Relaxed structures: Cmce P(010) on Pm-3m LaAlO3(110)

4 cells of P(010) on 3 of LaAlO3(110), with [100] along [1-11]; the film is strained by +3.1% and −0.5% in the plane and +0.2% along its normal. The learned potential PET-MAD placed the film on the substrate, for up to three pairs of terminations. DFT then relaxed up to 6 Å on each side of the interface, with the rest of the substrate held and the rest of the film rigid, and the same atoms of each slab alone.

The strained slab of Cmce P(010) alone (P80), relaxed in r2SCAN+rVV10:
80
Lattice="3.7748 5.3384 0 -7.5497 5.3384 0 0 0 38.4" pbc="T T F"
P -1.629 2.842 7.46
P 0.519 3.325 7.459
P -5.404 5.512 7.46
P 0.259 5.512 7.46
P -3.257 5.995 7.459
P 2.406 5.995 7.459
P -3.517 8.181 7.46
P -1.369 8.664 7.459
P 1.2 2.844 9.559
P -2.309 3.323 9.562
P -2.575 5.513 9.559
P 3.087 5.513 9.559
P -6.085 5.993 9.561
P -0.422 5.992 9.562
P -0.687 8.182 9.559
P -4.197 8.662 9.561
P -0.409 1.981 12.806
P -0.669 4.167 12.816
P -4.184 4.65 12.806
P 1.478 4.65 12.806
P -4.444 6.836 12.816
P 1.218 6.836 12.816
P -2.296 7.319 12.806
P -2.557 9.505 12.816
P 0.276 1.499 14.899
P -3.499 4.168 14.899
P 2.163 4.168 14.899
P -1.352 4.654 14.908
P -1.611 6.837 14.899
P -5.127 7.323 14.908
P 0.535 7.323 14.908
P -3.24 9.993 14.908
P 0.535 3.316 18.149
P -3.24 5.985 18.149
P 2.422 5.985 18.149
P -1.353 8.654 18.149
P -1.613 2.832 18.159
P -5.388 5.501 18.159
P 0.274 5.501 18.159
P -3.5 8.171 18.159
P 1.22 2.833 20.242
P -2.555 5.503 20.242
P 3.107 5.503 20.242
P -0.668 8.172 20.242
P -2.296 3.32 20.251
P -6.071 5.989 20.251
P -0.409 5.989 20.251
P -4.184 8.658 20.251
P -0.409 1.981 23.492
P -0.669 4.167 23.502
P -4.184 4.65 23.492
P 1.478 4.65 23.492
P -4.444 6.836 23.502
P 1.218 6.836 23.502
P -2.296 7.319 23.492
P -2.557 9.505 23.502
P 0.276 1.499 25.585
P -3.499 4.168 25.585
P 2.163 4.168 25.585
P -1.352 4.654 25.594
P -1.611 6.837 25.585
P -5.127 7.323 25.594
P 0.535 7.323 25.594
P -3.24 9.993 25.594
P -1.639 2.849 28.844
P 0.503 3.337 28.834
P -5.413 5.518 28.844
P 0.249 5.518 28.844
P -3.272 6.006 28.834
P 2.391 6.006 28.834
P -3.526 8.187 28.844
P -1.384 8.675 28.834
P 1.196 2.847 30.904
P -2.329 3.339 30.915
P -2.579 5.517 30.904
P 3.084 5.517 30.904
P -6.104 6.008 30.915
P -0.442 6.008 30.915
P -0.691 8.186 30.904
P -4.217 8.677 30.915
